Relaxed surfaces of Nb4CoSi (P4/mcc)

Miller indices refer to the conventional cell with roughly a = 6.1 Å, c = 5.0 Å. A slab's termination, or an adsorbate's site, needn't be the most stable one. Unless it was free, the lattice is the bulk crystal's, which may come from another functional.

A (211) slab (10 Co, 40 Nb and 10 Si atoms), relaxed in PBEsol:
60
Lattice="7.897 0 0 1.6519 9.866 0 0 0 25.5939" pbc="T T F"
Si 7.995 5.665 7.368
Co 7.16 0.761 7.51
Nb 3.098 2.624 7.805
Nb 3.859 7.618 7.775
Nb 5.516 4.732 8.025
Nb 6.299 9.822 8.027
Nb 7.99 3.148 8.11
Nb 8.798 8.234 8.117
Nb 1.667 0.414 8.428
Co 5.51 2.279 8.445
Nb 2.472 5.381 8.444
Si 6.391 7.2 8.433
Co 4.009 3.763 9.757
Nb 7.083 0.755 9.913
Si 4.85 8.687 9.879
Nb 7.918 5.648 10.046
Nb 1.603 2.955 10.34
Nb 2.379 7.793 10.324
Nb 4.062 1.267 10.439
Nb 4.882 6.126 10.429
Nb 6.346 3.438 10.707
Nb 7.261 8.365 10.807
Si 1.614 0.353 11.037
Co 2.442 5.291 10.957
Si 7.941 1.872 12.218
Co 8.78 6.814 12.187
Nb 3.926 3.726 12.342
Nb 4.838 8.647 12.517
Nb 6.417 5.963 12.729
Nb 5.515 0.912 12.774
Nb 0.911 4.333 12.82
Nb 1.662 9.148 12.865
Nb 3.241 6.464 13.077
Nb 2.501 1.519 13.251
Si 6.382 3.373 13.376
Co 7.195 8.297 13.407
Si 4.812 4.892 14.557
Co 5.636 9.82 14.637
Nb 8.714 6.746 14.787
Nb 7.977 1.807 14.887
Nb 2.364 3.978 15.155
Nb 3.196 8.985 15.165
Nb 4.823 2.29 15.254
Nb 5.699 7.318 15.27
Nb 8.057 9.463 15.548
Nb 7.24 4.49 15.681
Si 3.229 6.424 15.715
Co 2.417 1.482 15.837
Co 0.917 2.966 17.149
Nb 5.606 9.73 17.15
Nb 4.759 4.831 17.166
Si 1.687 7.911 17.161
Nb 6.333 2.097 17.484
Nb 7.177 6.877 17.477
Nb 0.91 0.513 17.569
Nb 1.779 5.289 17.566
Nb 3.329 2.621 17.789
Nb 4.219 7.493 17.819
Co 7.164 4.484 18.084
Si 7.98 9.446 18.226

A (101) slab (6 Co, 24 Nb and 6 Si atoms), relaxed in PBEsol:
36
Lattice="6.1404 0 0 0 7.897 0 0 0 25.1916" pbc="T T F"
Nb 3.998 0.972 7.594
Nb 1.076 4.51 7.647
Si 3.082 6.302 7.655
Co 6.043 2.302 7.803
Nb 0.978 0.016 8.172
Nb 4.09 3.903 8.244
Nb 2.096 2.324 9.337
Nb 5.24 6.352 9.316
Co 6.136 3.925 9.671
Si 3.074 7.788 9.734
Nb 5.176 1.535 10.023
Nb 2.066 5.397 10.054
Nb 4.081 3.97 11.25
Nb 0.94 7.83 11.315
Si 3.071 1.505 11.643
Co 6.13 5.465 11.607
Nb 0.922 3.098 11.944
Nb 4.124 6.976 12.022
Nb 5.218 1.495 13.248
Nb 2.017 5.514 13.169
Si 3.07 3.088 13.548
Co 0.01 7.025 13.584
Nb 2.059 0.623 13.942
Nb 5.2 4.66 13.876
Nb 4.074 7.093 15.137
Nb 0.965 3.058 15.169
Co 0.004 0.668 15.52
Si 3.067 4.702 15.457
Nb 4.044 2.269 15.854
Nb 0.9 6.138 15.875
Nb 2.05 0.691 16.948
Nb 5.162 4.577 17.019
Co 0.097 2.291 17.389
Nb 5.064 0.083 17.545
Si 3.058 6.188 17.537
Nb 2.142 3.621 17.598

A (112) slab (10 Co, 40 Nb and 10 Si atoms), relaxed in PBEsol:
60
Lattice="8.6838 0 0 0 10.0033 0 0 0 24.7749" pbc="T T F"
Nb 2.075 0.636 7.706
Nb 2.267 5.638 7.706
Si 4.359 1.881 7.95
Si 8.667 6.882 7.95
Co 0.054 1.796 8.099
Co 4.288 6.798 8.099
Nb 7.951 4.299 8.203
Nb 5.193 4.425 8.206
Nb 5.075 9.301 8.203
Nb 7.833 9.427 8.206
Nb 2.147 3.146 8.811
Nb 2.195 8.148 8.811
Nb 6.563 1.799 9.395
Nb 6.463 6.801 9.395
Nb 3.556 0.534 10.228
Nb 0.715 0.634 10.228
Si 4.354 3.038 10.239
Co 8.672 3.089 10.234
Nb 0.786 5.536 10.228
Nb 3.627 5.635 10.228
Si 8.672 8.04 10.239
Co 4.354 8.09 10.234
Nb 6.566 4.407 10.891
Nb 6.459 9.409 10.891
Nb 2.109 3.028 11.726
Nb 2.232 8.029 11.726
Nb 5.142 1.751 12.415
Nb 7.884 1.875 12.36
Si 4.361 4.314 12.387
Co 8.675 4.314 12.387
Nb 7.884 6.753 12.415
Nb 5.142 6.876 12.36
Co 4.35 9.316 12.387
Si 8.665 9.316 12.387
Nb 2.232 0.598 13.049
Nb 2.109 5.6 13.049
Nb 6.566 4.221 13.884
Nb 6.459 9.222 13.884
Co 4.354 0.537 14.54
Si 8.672 0.588 14.535
Nb 3.627 2.992 14.547
Nb 0.786 3.092 14.547
Co 8.672 5.539 14.54
Si 4.354 5.59 14.535
Nb 0.715 7.994 14.547
Nb 3.556 8.094 14.547
Nb 6.463 1.827 15.38
Nb 6.563 6.829 15.38
Nb 2.195 0.48 15.963
Nb 2.147 5.481 15.963
Nb 5.193 4.202 16.569
Nb 7.951 4.328 16.572
Nb 7.833 9.204 16.569
Nb 5.075 9.33 16.572
Co 4.288 1.83 16.676
Co 0.054 6.831 16.676
Si 8.667 1.745 16.825
Si 4.359 6.747 16.825
Nb 2.267 2.99 17.069
Nb 2.075 7.992 17.069

A (110) slab (6 Co, 24 Nb and 6 Si atoms), relaxed in PBEsol with the first 12 atoms held:
36
Lattice="4.9658 0 0 0 8.6838 0 0 0 26.4878" pbc="T T F"
Nb 2.483 2.105 11.732
Nb 0 6.578 11.732
Co 1.241 0 12.519
Co 3.724 0 12.519
Si 1.241 4.342 12.519
Si 3.724 4.342 12.519
Nb 0 2.105 13.307
Nb 2.483 6.578 13.307
Nb 2.483 0.788 14.625
Nb 0 7.896 14.625
Nb 2.483 3.554 14.756
Nb 0 5.129 14.756
Nb 0 2.32 7.576
Nb 2.483 6.364 7.576
Si 1.241 0 8.112
Si 3.724 0 8.112
Co 1.241 4.342 8.2
Co 3.724 4.342 8.2
Nb 2.483 2.195 9.007
Nb 0 6.489 9.007
Nb 0 3.558 10.289
Nb 2.483 5.126 10.289
Nb 0 0.761 10.374
Nb 2.483 7.923 10.374
Nb 0 2.227 16.102
Nb 2.483 6.457 16.102
Si 1.241 0 16.803
Si 3.724 0 16.803
Co 1.241 4.342 16.849
Co 3.724 4.342 16.849
Nb 2.483 2.196 17.818
Nb 0 6.487 17.818
Nb 0 0.87 18.853
Nb 0 3.562 18.878
Nb 2.483 5.121 18.878
Nb 2.483 7.814 18.853

A (310) slab (12 Co, 48 Nb and 12 Si atoms), relaxed in PBEsol:
72
Lattice="4.9658 0 0 0 19.4175 0 0 0 25.3104" pbc="T T F"
Nb 2.483 8.088 7.64
Nb 0 1.474 7.671
Si 1.194 3.876 7.704
Si 3.772 3.876 7.704
Nb 2.483 11.439 7.745
Nb 0 17.55 7.652
Co 1.182 13.59 7.833
Co 3.784 13.59 7.833
Nb 0 6.244 8.116
Nb 2.483 15.836 8.225
Nb 0 9.547 8.279
Nb 2.483 19.003 8.253
Nb 2.483 2.166 9.253
Nb 2.483 5.468 9.358
Nb 0 11.978 9.402
Nb 0 15.086 9.49
Co 1.24 7.812 9.671
Co 3.725 7.812 9.671
Si 1.23 17.427 9.885
Si 3.735 17.427 9.885
Nb 0 0.392 9.998
Nb 2.483 10.057 10.007
Nb 2.483 13.317 10.049
Nb 0 3.585 10.092
Nb 0 6.125 11.22
Nb 0 9.315 11.413
Nb 2.483 19.152 11.42
Nb 2.483 15.721 11.462
Co 1.26 1.969 11.602
Co 3.705 1.969 11.602
Nb 2.483 4.211 11.834
Si 1.241 11.647 11.751
Si 3.725 11.647 11.751
Nb 2.483 7.525 11.908
Nb 0 13.986 12.076
Nb 0 17.129 12.186
Nb 0 0.347 13.124
Nb 0 3.489 13.235
Nb 2.483 9.951 13.403
Nb 2.483 13.265 13.477
Si 1.241 5.829 13.559
Si 3.725 5.829 13.559
Co 1.26 15.506 13.709
Co 3.705 15.506 13.709
Nb 2.483 1.755 13.848
Nb 0 8.16 13.897
Nb 2.483 17.741 13.89
Nb 0 11.351 14.09
Nb 0 13.89 15.219
Nb 2.483 4.159 15.262
Nb 2.483 7.419 15.303
Nb 0 17.083 15.313
Si 1.23 0.049 15.425
Si 3.735 0.049 15.425
Co 1.24 9.664 15.64
Co 3.725 9.664 15.64
Nb 0 2.389 15.82
Nb 0 5.498 15.909
Nb 2.483 12.008 15.952
Nb 2.483 15.309 16.058
Nb 0 7.929 17.032
Nb 2.483 1.64 17.086
Nb 2.483 17.89 17.058
Nb 0 11.231 17.195
Co 1.182 3.886 17.477
Co 3.784 3.886 17.477
Nb 2.483 6.037 17.565
Si 1.194 13.599 17.606
Si 3.772 13.599 17.606
Nb 0 16.002 17.64
Nb 2.483 9.388 17.67
Nb 0 19.344 17.658

A (311) slab (12 Co, 48 Nb and 12 Si atoms), relaxed in PBEsol:
72
Lattice="7.897 0 0 -1.4707 13.1103 0 0 0 25.1888" pbc="T T F"
Nb 1.639 3.586 7.642
Si 1.771 12.515 7.613
Nb 6.975 1.52 7.653
Co 2.425 5.962 7.78
Nb 3.996 2.047 7.92
Nb 6.507 4.03 7.874
Si 1.613 1.089 8.422
Nb -0.737 11.686 8.42
Co 0.916 7.683 8.55
Nb 4.771 9.565 8.582
Nb 4.135 12.422 8.719
Nb 1.711 10.154 8.796
Nb 3.988 4.703 9.204
Nb 6.288 6.905 9.205
Co -0.75 9.354 9.223
Si 0.114 2.83 9.586
Nb 0.886 5.405 9.598
Nb 3.285 7.547 9.558
Nb 5.51 2.027 10.132
Nb 1.688 12.957 10.249
Co 5.651 11.048 10.303
Si 6.39 4.529 10.397
Nb 0.108 0.381 10.528
Nb 2.505 2.681 10.504
Nb 0.818 8.128 10.977
Nb 3.254 10.378 11.02
Co 4.103 12.779 11.194
Si 4.81 6.217 11.28
Nb 0.087 10.891 11.284
Nb 5.711 8.71 11.394
Nb 2.37 5.434 11.985
Co 4.003 1.391 12.129
Nb 0.059 3.28 12.144
Si 3.267 7.949 12.155
Nb -0.629 6.122 12.331
Nb 4.772 3.816 12.371
Nb 1.655 0.667 12.818
Nb 5.585 11.471 12.858
Nb 6.367 1.203 13.045
Si 1.689 9.644 13.033
Co 2.424 3.092 13.06
Nb 2.586 12.159 13.203
Nb -0.756 8.883 13.794
Nb 4.869 6.702 13.905
Si 0.145 11.376 13.909
Co 0.853 4.814 13.995
Nb 1.701 7.215 14.168
Nb 4.137 9.465 14.212
Nb 3.921 1.802 14.684
Nb 6.319 4.101 14.661
Si -1.434 13.064 14.792
Nb 3.268 4.636 14.939
Co -0.696 6.545 14.886
Nb 0.916 2.456 15.057
Si 6.312 1.653 15.603
Nb 1.671 10.046 15.63
Nb 4.07 12.188 15.591
Co 5.706 8.239 15.966
Nb 6.564 10.688 15.984
Nb 0.967 12.89 15.985
Nb 3.245 7.439 16.393
Nb 0.821 5.171 16.47
Nb 0.185 8.028 16.607
Co 4.04 9.91 16.639
Si 4.813 3.393 16.767
Nb 5.692 5.907 16.768
Nb 7.816 0.452 17.315
Nb 2.431 2.436 17.269
Co 2.531 11.631 17.408
Nb 4.788 0.897 17.546
Nb 7.348 2.962 17.536
Si 3.185 5.078 17.576

A (311) slab (12 Co, 48 Nb and 12 Si atoms), relaxed in PBEsol:
72
Lattice="7.897 0 0 -1.4707 13.1103 0 0 0 25.0796" pbc="T T F"
Si 1.691 1.092 7.617
Nb 4.7 9.577 7.632
Nb -0.491 11.702 7.618
Co 0.857 7.659 7.709
Nb 1.744 10.079 7.878
Nb 4.08 12.136 7.859
Nb 6.26 7.033 8.332
Si 0.055 2.817 8.403
Co -0.745 9.344 8.386
Nb 3.826 4.837 8.469
Nb 3.259 7.522 8.698
Nb 0.879 5.442 8.752
Nb 5.446 2.006 9.16
Si 6.344 4.528 9.225
Nb 1.731 12.847 9.229
Co 5.688 11.086 9.346
Nb 2.469 2.759 9.529
Nb 0.028 0.469 9.614
Nb 0.809 8.114 10.092
Nb 3.26 10.321 10.11
Co 4.106 12.779 10.228
Si 4.832 6.23 10.377
Nb 0.143 10.93 10.363
Nb 5.708 8.739 10.479
Nb 2.367 5.437 11.035
Co 4.026 1.391 11.104
Nb 0.019 3.3 11.061
Si 3.255 7.926 11.278
Nb 4.853 3.805 11.364
Nb -0.661 6.067 11.384
Nb 1.665 0.684 11.787
Nb 5.589 11.5 11.883
Nb 6.369 1.251 12.098
Co 2.445 3.104 12.059
Si 1.692 9.638 12.125
Nb 2.577 12.181 12.226
Nb -0.744 8.824 12.853
Co 0.859 4.79 13.02
Nb 4.831 6.643 12.981
Si 0.141 11.367 12.954
Nb 4.141 9.504 13.196
Nb 1.639 7.21 13.293
Nb 3.965 1.827 13.696
Nb 6.348 4.089 13.716
Si -1.422 13.078 13.802
Nb 0.937 2.458 14.045
Nb 3.284 4.594 14.018
Co -0.722 6.503 13.976
Nb 4.022 12.266 14.601
Si 6.369 1.664 14.703
Nb 1.69 10.074 14.716
Co 5.624 8.226 14.852
Nb 6.47 10.684 14.97
Nb 1.024 12.891 14.988
Nb 3.276 7.425 15.466
Nb 0.835 5.135 15.551
Co 4.042 9.918 15.733
Si 4.857 3.366 15.854
Nb 5.754 5.888 15.92
Nb 0.102 8.158 15.85
Nb 2.425 2.452 16.327
Nb 0.044 0.372 16.382
Nb 7.375 3.057 16.61
Nb 4.941 0.861 16.748
Si 3.249 5.077 16.676
Co 2.578 11.661 16.693
Nb 5.65 8.868 17.22
Nb 0.089 10.925 17.201
Co 2.446 0.235 17.37
Nb 5.03 11.428 17.447
Si 1.613 6.803 17.463
Nb 2.324 9.303 17.461

A (212) slab (12 Co, 48 Nb and 12 Si atoms), relaxed in PBEsol:
72
Lattice="7.897 0 0 3.1226 12.8734 0 0 0 25.8302" pbc="T T F"
Si 7.901 1.541 7.38
Nb 2.3 0.36 7.734
Nb 1.731 3.477 7.924
Co 3.997 4.466 8.342
Nb 4.1 8.689 8.269
Co 5.56 10.892 8.353
Nb 3.202 11.865 8.411
Nb 6.255 3.417 8.501
Nb 5.468 6.561 8.647
Nb 7.874 11.652 9.029
Si 6.329 0.889 9.118
Si 8.034 7.313 9.086
Nb 3.907 1.944 9.232
Nb 2.575 6.304 9.272
Nb 9.514 9.449 9.588
Nb 0.859 1.704 9.925
Nb 6.44 9.224 10.022
Co 2.403 3.837 10.139
Nb 7.92 4.804 10.056
Co 4.001 10.249 10.152
Nb 5.533 12.276 10.464
Nb 4.774 4.669 10.715
Si 6.432 6.776 11.05
Si 4.826 0.342 11.121
Nb 3.95 7.845 11.054
Nb 10.37 12.159 11.127
Nb 6.4 2.444 11.4
Nb 8.843 7.649 11.721
Nb 7.945 10.672 11.928
Nb 3.211 2.26 12.041
Co 0.866 3.269 11.99
Co 2.431 9.697 11.985
Nb 2.356 5.34 12.223
Nb 4.791 10.468 12.616
Nb 0.812 0.837 12.896
Nb 7.267 5.088 12.934
Si 4.824 6.181 12.895
Si 6.376 12.618 12.935
Nb 6.409 8.33 13.214
Nb 5.722 0.585 13.607
Co 7.212 2.656 13.84
Nb 4.867 3.665 13.789
Co 8.769 9.101 13.845
Nb 3.256 8.126 13.902
Nb 10.254 11.149 14.11
Nb 1.678 3.481 14.43
Si 3.252 5.583 14.709
Nb 8.728 6.64 14.703
Nb 7.25 10.954 14.776
Si 4.769 12.022 14.78
Nb 3.305 1.256 15.115
Nb 5.668 6.523 15.366
Co 5.675 2.088 15.691
Co 7.2 8.549 15.678
Nb 8.055 1.121 15.775
Nb 4.761 9.575 15.808
Nb 7.219 4.22 15.905
Nb 9.584 9.349 16.242
Nb 4.171 3.981 16.599
Nb 8.626 12.495 16.558
Si 1.749 5.036 16.712
Si 3.167 11.485 16.744
Nb 3.327 7.146 16.801
Nb 5.733 12.238 17.184
Nb 1.823 2.508 17.329
Nb 7.999 6.933 17.419
Co 4.081 1.459 17.488
Co 5.641 7.906 17.477
Nb 7.101 10.109 17.561
Nb 6.347 2.448 17.906
Nb 5.778 5.565 18.096
Si 8.075 4.384 18.451

A (210) slab (8 Co, 32 Nb and 8 Si atoms), relaxed in PBEsol with the first 19 atoms held:
48
Lattice="4.9658 0 0 0 13.7303 0 0 0 25.3459" pbc="T T F"
Nb 2.483 10.903 10.717
Nb 0 12.397 11.215
Nb 0 4.494 11.63
Si 1.241 6.865 11.59
Si 3.724 6.865 11.59
Nb 0 9.236 11.551
Nb 0 1.333 11.966
Nb 2.483 2.827 12.464
Nb 2.483 13.231 12.882
Nb 2.483 8.738 13.045
Co 1.241 10.984 12.963
Co 3.724 10.984 12.963
Nb 2.483 5.411 13.463
Nb 0 6.905 13.961
Si 1.241 1.373 14.337
Si 3.724 1.373 14.337
Nb 0 3.744 14.297
Nb 0 12.733 14.376
Nb 0 9.571 14.712
Co 1.149 8.162 7.47
Co 3.817 8.162 7.47
Nb 2.483 10.23 7.648
Nb 2.483 6.103 7.685
Nb 2.483 2.704 8.117
Nb 0 4.237 8.518
Si 1.233 12.345 8.779
Si 3.733 12.345 8.779
Nb 0 1.02 8.858
Nb 0 9.974 8.94
Nb 0 6.826 9.254
Nb 2.483 8.276 9.735
Nb 2.483 5.02 10.136
Co 1.244 2.755 10.193
Co 3.721 2.755 10.193
Nb 2.483 0.437 10.256
Nb 2.483 11.063 15.331
Nb 2.483 7.818 15.643
Co 1.258 5.467 15.702
Co 3.708 5.467 15.702
Nb 2.483 3.142 15.938
Nb 2.483 13.674 16.118
Nb 0 1.446 16.576
Nb 0 11.954 16.846
Nb 0 7.195 17.062
Si 1.196 9.589 17.113
Si 3.77 9.589 17.113
Nb 0 4.087 17.372
Nb 2.483 5.688 17.783

A (102) slab (10 Co, 40 Nb and 10 Si atoms), relaxed in PBEsol:
60
Lattice="6.1404 0 0 0 13.2467 0 0 0 26.2892" pbc="T T F"
Co 6.062 1.524 7.492
Nb 0.967 3.656 8.024
Nb 5.129 10.309 8.081
Nb 4.002 2.692 8.38
Si 3.093 5.178 8.415
Nb 2.256 9.3 8.431
Si 3.032 11.794 8.442
Nb 1.942 0.933 8.923
Nb 4.087 7.608 8.981
Nb 1 6.595 9.334
Nb 5.142 13.217 9.256
Co 0.055 8.953 9.627
Co 6.097 2.347 9.718
Nb 5.217 4.753 10.077
Nb 0.951 11.342 10.076
Nb 2.058 3.677 10.481
Nb 4.097 10.333 10.498
Si 3.065 6.073 10.835
Si 3.071 12.721 10.822
Nb 4.07 1.916 11.213
Nb 2.069 8.516 11.229
Nb 0.943 0.911 11.616
Nb 5.181 7.547 11.602
Co 6.127 3.257 11.994
Co 0.029 9.864 11.985
Nb 0.935 5.634 12.369
Nb 5.21 12.264 12.367
Nb 4.106 4.585 12.792
Nb 2.042 11.212 12.792
Si 3.06 0.415 13.139
Si 3.081 7.031 13.15
Nb 2.035 2.861 13.497
Nb 4.099 9.481 13.497
Nb 5.205 1.812 13.92
Nb 0.93 8.429 13.923
Co 0.013 4.189 14.295
Co 6.112 10.828 14.304
Nb 5.197 6.535 14.673
Nb 0.959 13.146 14.687
Nb 2.071 5.53 15.076
Nb 4.071 12.177 15.06
Si 3.075 1.373 15.454
Si 3.069 7.971 15.467
Nb 4.082 3.769 15.808
Nb 2.043 10.36 15.792
Nb 0.923 2.693 16.212
Nb 5.19 9.351 16.213
Co 0.044 5.099 16.571
Co 6.086 11.74 16.662
Nb 5.141 0.851 16.956
Nb 0.998 7.476 17.033
Nb 2.054 13.085 17.308
Nb 4.198 6.513 17.366
Si 3.108 8.899 17.847
Si 3.047 2.268 17.875
Nb 2.138 4.754 17.909
Nb 3.885 11.393 17.858
Nb 1.011 10.383 18.208
Nb 5.174 3.79 18.265
Co 0.078 5.922 18.797

A (201) slab (8 Co, 32 Nb and 8 Si atoms), relaxed in PBEsol:
48
Lattice="6.1404 0 0 0 11.6765 0 0 0 24.357" pbc="T T F"
Si 3.11 8.958 7.567
Nb 5.207 10.774 7.64
Co 6.02 3.152 7.715
Nb 4.054 4.832 7.688
Nb 4.114 1.594 7.907
Nb 5.143 7.368 7.928
Nb 0.927 1.089 8.739
Co 0.089 5.276 8.847
Nb 2.138 6.791 8.756
Si 2.984 11.092 8.837
Nb 2.12 3.697 9.067
Nb 0.87 9.532 9.101
Nb 5.208 3.151 9.999
Nb 4.068 8.972 10.081
Co 6.136 7.381 10.153
Si 3.069 1.517 10.27
Nb 4.11 5.867 10.39
Nb 5.184 11.646 10.451
Nb 0.938 5.264 11.271
Nb 2.049 11.015 11.343
Si 3.077 3.658 11.529
Co 6.123 9.486 11.526
Nb 2.027 7.941 11.629
Nb 0.948 2.06 11.745
Nb 5.192 7.382 12.612
Nb 4.113 1.501 12.728
Si 3.063 5.784 12.828
Co 0.017 11.633 12.831
Nb 4.091 10.104 13.014
Nb 5.203 4.179 13.086
Nb 0.956 9.472 13.906
Nb 2.03 3.575 13.966
Si 3.071 7.925 14.087
Co 0.005 2.061 14.204
Nb 2.072 0.47 14.276
Nb 0.933 6.291 14.358
Nb 4.02 5.745 15.29
Nb 5.27 11.586 15.256
Co 6.051 4.167 15.51
Si 3.156 10.027 15.52
Nb 4.002 2.651 15.6
Nb 5.214 8.353 15.618
Nb 0.997 2.074 16.429
Nb 2.026 7.848 16.45
Co 0.12 6.29 16.642
Nb 2.087 4.61 16.669
Nb 0.933 10.345 16.717
Si 3.03 0.484 16.789

A (100) slab (8 Co, 32 Nb and 8 Si atoms), relaxed in PBEsol:
48
Lattice="4.9658 0 0 0 12.2807 0 0 0 27.0607" pbc="T T F"
Si 1.241 9.211 7.442
Si 3.724 9.211 7.442
Nb 2.483 7.107 8.484
Nb 0 11.314 8.484
Nb 2.483 0.993 8.561
Nb 0 5.147 8.561
Nb 0 2.129 9.507
Nb 2.483 4.011 9.507
Nb 0 8.163 9.527
Nb 2.483 10.258 9.527
Co 1.238 0.044 10.449
Co 3.728 0.044 10.449
Co 1.245 6.096 10.449
Co 3.72 6.096 10.449
Nb 2.483 2.094 11.399
Nb 0 4.046 11.399
Nb 2.483 8.208 11.375
Nb 0 10.213 11.375
Nb 0 0.943 12.522
Nb 2.483 5.198 12.522
Nb 0 7.068 12.483
Nb 2.483 11.353 12.483
Si 1.241 3.07 13.55
Si 3.724 3.07 13.55
Si 1.241 9.211 13.511
Si 3.724 9.211 13.511
Nb 2.483 7.083 14.538
Nb 0 11.338 14.538
Nb 2.483 0.928 14.577
Nb 0 5.213 14.577
Nb 0 2.068 15.685
Nb 2.483 4.072 15.685
Nb 0 8.235 15.662
Nb 2.483 10.186 15.662
Co 1.245 6.185 16.611
Co 3.72 6.185 16.611
Co 1.238 12.237 16.611
Co 3.728 12.237 16.611
Nb 2.483 2.022 17.534
Nb 0 4.118 17.534
Nb 2.483 8.27 17.554
Nb 0 10.151 17.554
Nb 0 7.134 18.5
Nb 2.483 11.287 18.5
Nb 0 0.967 18.576
Nb 2.483 5.173 18.576
Si 1.241 3.07 19.619
Si 3.724 3.07 19.619
